Relaxed crystal structures

Fe3InO6 (Ia-3), relaxed in r2SCAN+U:
{"group": "Ia-3", "cell": {"a": 9.609}, "sites": [["In", "8b", 0.25, 0.25, 0.25], ["Fe", "24d", 0.4726, 0, 0.25], ["O", "48e", 0.4009, 0.1473, 0.3801]]}

FeAuO2 (R-3m), relaxed in r2SCAN+U:
{"group": "R-3m", "cell": {"a": 3.066, "c": 18.435}, "sites": [["Au", "3a", 0, 0, 0], ["Fe", "3b", 0, 0, 0.5], ["O", "6c", 0, 0, 0.1118]]}

CuFe4Au3O8 (R-3m), relaxed in r2SCAN+U:
{"group": "R-3m", "cell": {"a": 6.117, "c": 18.118}, "sites": [["Cu", "3a", 0, 0, 0], ["Au", "9e", 0.5, 0, 0], ["Fe", "3b", 0, 0, 0.5], ["Fe", "9d", 0.5, 0, 0.5], ["O", "6c", 0, 0, 0.1062], ["O", "18h", 0.4999, 0.5001, 0.1121]]}

Cu3Fe4AuO8 (R-3m), relaxed in r2SCAN+U:
{"group": "R-3m", "cell": {"a": 6.088, "c": 17.472}, "sites": [["Au", "3a", 0, 0, 0], ["Cu", "9e", 0.5, 0, 0], ["Fe", "3b", 0, 0, 0.5], ["Fe", "9d", 0.5, 0, 0.5], ["O", "6c", 0, 0, 0.1133], ["O", "18h", 0.4995, 0.5005, 0.1063]]}

Cu3Fe4AuO8 (R-3m), relaxed in PBE0:
{"group": "R-3m", "cell": {"a": 6.082, "c": 17.514}, "sites": [["Au", "3a", 0, 0, 0], ["Cu", "9e", 0.5, 0, 0], ["Fe", "3b", 0, 0, 0.5], ["Fe", "9d", 0.5, 0, 0.5], ["O", "6c", 0, 0, 0.1127], ["O", "18h", 0.4996, 0.5004, 0.1069]]}

CdMnFe4O8 (F-43m), relaxed in r2SCAN+U:
{"group": "F-43m", "cell": {"a": 8.642}, "sites": [["Cd", "4a", 0, 0, 0], ["Mn", "4c", 0.25, 0.25, 0.25], ["Fe", "16e", 0.6247, 0.6247, 0.6247], ["O", "16e", 0.3866, 0.3866, 0.3866], ["O", "16e", 0.8582, 0.8582, 0.8582]]}

LiTlFe4O8 (F-43m), relaxed in r2SCAN+U:
{"group": "F-43m", "cell": {"a": 8.625}, "sites": [["Tl", "4a", 0, 0, 0], ["Li", "4c", 0.25, 0.25, 0.25], ["Fe", "16e", 0.6205, 0.6205, 0.6205], ["O", "16e", 0.3869, 0.3869, 0.3869], ["O", "16e", 0.8578, 0.8578, 0.8578]]}
